Relaxed structures: Ba2CdTeO6

One point defect at a time was put into Ba2CdTeO6: O vacancy; Ba vacancy; Cd-on-Ba antisite. The perfect cell has 30 atoms. Its lattice was held, and the atoms relaxed.

Ba2CdTeO6 (R-3), relaxed in HSE06:
{"group": "R-3", "cell": {"a": 5.925, "c": 14.438}, "sites": [["Ba", "6c", 0, 0, 0.2502], ["Cd", "3a", 0, 0, 0], ["O", "18f", 0.0288, 0.4863, 0.2434], ["Te", "3b", 0, 0, 0.5]]}

Ba2CdTeO6 (R-3), relaxed in PBEsol:
{"group": "R-3", "cell": {"a": 5.919, "c": 14.345}, "sites": [["Ba", "6c", 0, 0, 0.2502], ["Cd", "3a", 0, 0, 0], ["O", "18f", 0.0264, 0.5503, 0.2446], ["Te", "3b", 0, 0, 0.5]]}

A neutral O vacancy in Ba2CdTeO6 (R-3), 30-atom cell, relaxed in HSE06:
29
Lattice="-5.9246 0 0 -2.9623 -5.1308 0 0 0 14.4376" pbc="T T T"
Cd -8.877 -5.126 0.016
Ba -5.923 -3.423 1.228
O -2.792 -3.228 1.194
O -4.369 -1.025 1.273
O -1.669 -0.763 1.362
Te -2.974 -1.733 2.394
O -4.283 -2.695 3.425
O -1.569 -2.446 3.486
O -3.156 -0.228 3.57
Ba -0.058 -0.063 3.672
Cd -5.989 -3.482 4.821
Ba -3.096 -1.786 5.985
O -7.771 -4.312 6.068
O -5.906 -1.663 6.096
O -4.551 -4.464 6.208
Te -0.062 -0.046 7.295
Ba -5.992 -3.435 8.339
O -4.263 -0.666 8.257
O -2.919 -3.441 8.384
Cd -2.973 -1.68 9.671
O -5.656 -4.826 10.768
Ba -8.812 -5.044 10.864
O -7.195 -2.573 10.856
O -4.509 -2.38 11.114
Te -5.875 -3.368 12.021
O -7.258 -4.341 12.951
O -4.541 -4.162 13.149
O -6.086 -1.909 13.251
Ba -2.925 -1.677 13.284

A neutral O vacancy in Ba2CdTeO6 (R-3), 30-atom cell, relaxed in PBEsol:
29
Lattice="-5.9187 0 0 -2.9594 -5.1258 0 0 0 14.345" pbc="T T T"
Cd -8.861 -5.124 0.014
Ba -5.913 -3.425 1.214
O -2.71 -3.277 1.223
O -4.392 -1.12 1.202
O -1.677 -0.736 1.331
Te -2.976 -1.736 2.38
O -4.28 -2.725 3.43
O -1.552 -2.362 3.532
O -3.241 -0.185 3.513
Ba -0.068 -0.058 3.645
Cd -5.991 -3.485 4.788
Ba -3.1 -1.779 5.943
O -7.785 -4.266 6.014
O -4.601 -4.549 6.145
O -5.836 -1.697 6.073
Te -0.068 -0.05 7.251
Ba -5.948 -3.42 8.299
O -3.042 -3.422 8.329
O -4.246 -0.6 8.253
Cd -2.932 -1.66 9.596
O -5.558 -4.869 10.73
O -7.22 -2.679 10.725
Ba -8.771 -5.029 10.791
O -4.518 -2.331 11.003
Te -5.855 -3.361 11.944
O -7.22 -4.375 12.901
O -4.482 -4.053 13.122
O -6.152 -1.856 13.128
Ba -2.926 -1.682 13.192

A neutral O vacancy in Ba2CdTeO6 (R-3), 30-atom cell, relaxed in r2SCAN:
29
Lattice="-5.9259 0 0 -2.963 -5.132 0 0 0 14.4749" pbc="T T T"
Cd -8.878 -5.124 0.012
Ba -5.929 -3.422 1.229
O -2.84 -3.267 1.243
O -4.355 -1.005 1.247
O -1.636 -0.823 1.345
Te -2.984 -1.726 2.401
O -4.332 -2.622 3.458
O -1.604 -2.452 3.532
O -3.124 -0.175 3.538
Ba -0.068 -0.044 3.673
Cd -6.004 -3.472 4.833
Ba -3.097 -1.78 5.996
O -7.736 -4.366 6.081
O -5.955 -1.687 6.15
O -4.532 -4.44 6.185
Te -0.073 -0.042 7.316
O -4.314 -0.684 8.328
Ba -5.973 -3.433 8.37
O -2.903 -3.408 8.367
Cd -2.941 -1.677 9.684
O -5.683 -4.884 10.844
Ba -8.793 -5.056 10.892
O -7.184 -2.591 10.861
O -4.477 -2.449 11.104
Te -5.867 -3.374 12.054
O -7.277 -4.296 13.018
O -4.547 -4.159 13.217
O -6.05 -1.864 13.238
Ba -2.924 -1.68 13.308

A neutral Cd-on-Ba antisite in Ba2CdTeO6 (R-3), 30-atom cell, relaxed in HSE06:
30
Lattice="-5.9246 0 0 -2.9623 -5.1308 0 0 0 14.4376" pbc="T T T"
Cd 0 0 0.155
Ba -5.925 -3.421 1.157
O -2.566 -3.202 1.281
O -4.453 -1.308 1.281
O -1.868 -0.621 1.281
Te -2.962 -1.71 2.418
O -3.917 -3.001 3.555
O -1.367 -1.892 3.555
O -3.603 -0.238 3.555
Cd 0 0 3.988
Cd -5.925 -3.421 4.686
O -4.403 -4.533 6.032
O -7.649 -4.182 6.032
Ba -2.962 -1.71 5.984
O -5.722 -1.546 6.032
Te 0 0 7.179
O -3.151 -3.565 8.274
O -1.262 -0.947 8.274
O -4.474 -0.619 8.274
Ba -5.925 -3.421 8.415
Cd -2.962 -1.71 9.618
O -5.76 -4.98 10.911
O -7.357 -2.783 10.911
O -4.656 -2.498 10.911
Ba 0 0 10.883
Te -5.925 -3.421 12.037
O -7.207 -4.349 13.138
O -4.479 -4.067 13.138
O -6.087 -1.845 13.138
Ba -2.962 -1.71 13.254

A neutral Cd-on-Ba antisite in Ba2CdTeO6 (R-3), 30-atom cell, relaxed in PBEsol:
30
Lattice="-5.9187 0 0 -2.9594 -5.1258 0 0 0 14.345" pbc="T T T"
Cd 0 0 0.153
Ba -5.919 -3.417 1.148
O -2.55 -3.207 1.244
O -4.462 -1.314 1.244
O -1.866 -0.605 1.244
Te -2.959 -1.709 2.397
O -3.914 -3.024 3.548
O -1.342 -1.878 3.548
O -3.621 -0.224 3.548
Cd 0 0 3.956
Cd -5.919 -3.417 4.648
O -4.43 -4.545 5.986
O -7.64 -4.143 5.986
Ba -2.959 -1.709 5.951
O -5.687 -1.564 5.986
Te 0 0 7.137
O -3.182 -3.548 8.244
O -1.255 -0.982 8.244
O -4.441 -0.596 8.244
Ba -5.919 -3.417 8.36
Cd -2.959 -1.709 9.558
O -5.71 -4.987 10.826
O -7.383 -2.813 10.826
O -4.663 -2.451 10.826
Ba 0 0 10.807
Te -5.919 -3.417 11.963
O -7.195 -4.385 13.072
O -4.442 -4.038 13.072
O -6.119 -1.828 13.072
Ba -2.959 -1.709 13.163

A neutral Cd-on-Ba antisite in Ba2CdTeO6 (R-3), 30-atom cell, relaxed in r2SCAN:
30
Lattice="-5.9259 0 0 -2.963 -5.132 0 0 0 14.4749" pbc="T T T"
Cd 0 0 0.142
Ba -5.926 -3.421 1.173
O -2.583 -3.215 1.284
O -4.456 -1.287 1.284
O -1.85 -0.63 1.284
Te -2.963 -1.711 2.424
O -3.928 -3.005 3.571
O -1.36 -1.9 3.571
O -3.601 -0.228 3.571
Cd 0 0 3.979
Cd -5.926 -3.421 4.697
O -4.401 -4.507 6.046
O -7.629 -4.199 6.046
Ba -2.963 -1.711 6.001
O -5.748 -1.558 6.046
Te 0 0 7.196
O -3.122 -3.557 8.301
O -1.284 -0.926 8.301
O -4.482 -0.649 8.301
Ba -5.926 -3.421 8.429
Cd -2.963 -1.711 9.64
O -5.796 -4.991 10.938
O -7.351 -2.749 10.938
O -4.632 -2.524 10.938
Ba 0 0 10.899
Te -5.926 -3.421 12.07
O -7.233 -4.328 13.178
O -4.487 -4.1 13.178
O -6.058 -1.836 13.178
Ba -2.963 -1.711 13.282
